Relaxed structures: Al0.3125Ga0.6875As0.1875Sb0.8125/GaAs0.375Sb0.625 on InAs(001)

Each layer is strained to the substrate's lattice, and an alloy is one quasirandom cell.

Bulk GaAs0.375Sb0.625, strained in its (001) plane (GaAs0.375Sb0.625), relaxed in r2SCAN+rVV10:
{"group": "Pm", "cell": {"a": 8.607, "b": 8.607, "c": 11.598, "beta": 90.0}, "sites": [["As", "1a", 0.003, 0, 0.4321], ["As", "1a", 0.4949, 0, 0.9428], ["As", "1a", 0.4982, 0, 0.4325], ["As", "1b", 0.4964, 0.5, 0.4327], ["As", "2c", 0.2545, 0.2469, 0.193], ["Ga", "1a", 0.252, 0, 0.3126], ["Ga", "1a", 0.2629, 0, 0.8172], ["Ga", "1a", 0.736, 0, 0.8218], ["Ga", "1a", 0.75, 0, 0.3238], ["Ga", "1b", 0.2503, 0.5, 0.8073], ["Ga", "1b", 0.2616, 0.5, 0.3058], ["Ga", "1b", 0.7362, 0.5, 0.3162], ["Ga", "1b", 0.7498, 0.5, 0.8129], ["Ga", "2c", 0.0009, 0.236, 0.5554], ["Ga", "2c", 0.0135, 0.2496, 0.0739], ["Ga", "2c", 0.4879, 0.2375, 0.0653], ["Ga", "2c", 0.4983, 0.2493, 0.547], ["Sb", "1a", 0.0039, 0, 0.942], ["Sb", "1b", 0.0014, 0.5, 0.4336], ["Sb", "1b", 0.0048, 0.5, 0.9421], ["Sb", "1b", 0.4956, 0.5, 0.9418], ["Sb", "2c", 0.2533, 0.2458, 0.6824], ["Sb", "2c", 0.746, 0.2461, 0.6836], ["Sb", "2c", 0.7471, 0.2466, 0.1908]]}

A superlattice of the two layers (9 Al, 15 As, 39 Ga and 33 Sb atoms), relaxed in r2SCAN:
96
Lattice="8.6069 0 0 0 8.6069 0 0 0 35.3741" pbc="T T T"
Al 4.269 0.003 0.621
Al 0.037 0.114 0.683
Al 4.373 4.293 0.688
Ga 8.544 4.224 0.751
Sb 6.442 0.015 2.142
As 6.442 4.288 2.125
Sb 2.159 4.279 2.199
Sb 2.165 0.023 2.257
Al 6.448 2.264 3.601
Ga 6.454 6.359 3.565
Ga 2.139 6.421 3.724
Ga 2.163 2.186 3.788
Sb 4.353 2.191 5.234
Sb 8.563 2.187 5.246
Sb 4.344 6.414 5.177
Sb 8.554 6.415 5.188
Ga 4.325 8.592 6.677
Ga 8.581 8.575 6.71
Ga 4.407 4.318 6.791
Ga 8.499 4.331 6.819
Sb 2.169 4.329 8.229
As 6.433 4.328 8.241
Sb 2.168 8.573 8.233
Sb 6.435 8.588 8.237
Ga 6.44 2.253 9.626
Al 2.155 2.169 9.747
Ga 6.371 6.36 9.71
Ga 2.251 6.425 9.818
Sb 4.354 2.182 11.234
Sb 8.548 2.198 11.223
As 4.354 6.408 11.212
Sb 8.572 6.414 11.211
Al 4.354 8.481 12.604
Al 4.42 4.412 12.728
Al 8.558 8.598 12.7
Ga 8.496 4.32 12.81
Sb 2.174 8.581 14.14
Sb 2.162 4.327 14.179
As 6.436 4.343 14.242
Sb 6.43 8.578 14.263
Ga 2.166 2.146 15.655
Al 6.443 2.273 15.667
Ga 6.453 6.359 15.746
Ga 2.15 6.459 15.712
Sb 0.036 2.168 17.212
Sb 4.273 2.172 17.211
Sb 0.033 6.437 17.263
Sb 4.269 6.435 17.266
Ga 4.22 0.026 18.748
Ga 0.1 0.01 18.768
Ga 0.127 4.292 18.8
Ga 4.185 4.277 18.787
As 2.173 0.015 20.187
Sb 6.45 0.018 20.198
As 2.168 4.29 20.238
Sb 6.448 4.285 20.195
Ga 2.227 6.466 21.545
Ga 2.169 2.143 21.601
Ga 6.456 2.153 21.733
Ga 6.364 6.454 21.67
As 0.026 2.148 23.007
As 4.288 2.149 23.005
As 4.274 6.458 23
Sb 0.016 6.458 23.058
Ga 4.293 0.004 24.345
Ga 4.291 4.299 24.343
Ga 0.011 0.126 24.456
Ga 0.013 4.176 24.452
Sb 2.186 0.037 25.928
Sb 6.421 0.034 25.941
Sb 2.186 4.265 25.929
Sb 6.422 4.267 25.942
Ga 2.157 6.456 27.384
Ga 6.455 6.457 27.447
Ga 2.264 2.15 27.498
Ga 6.329 2.147 27.55
Sb 0.032 2.147 28.953
As 4.257 2.148 28.962
Sb 0.043 6.459 28.956
Sb 4.267 6.459 28.951
Ga 4.196 0.109 30.4
Ga 4.206 4.194 30.381
Ga 0.119 0.006 30.5
Ga 0.111 4.297 30.483
As 2.192 0.03 31.902
Sb 6.427 0.032 31.856
As 2.195 4.273 31.856
Sb 6.426 4.269 31.853
Ga 2.257 6.427 33.193
Ga 2.17 2.181 33.292
Ga 6.323 6.455 33.305
Ga 6.45 2.15 33.414
As 0.021 2.181 34.688
As 4.288 2.165 34.71
Sb 0.01 6.443 34.651
As 4.271 6.437 34.705
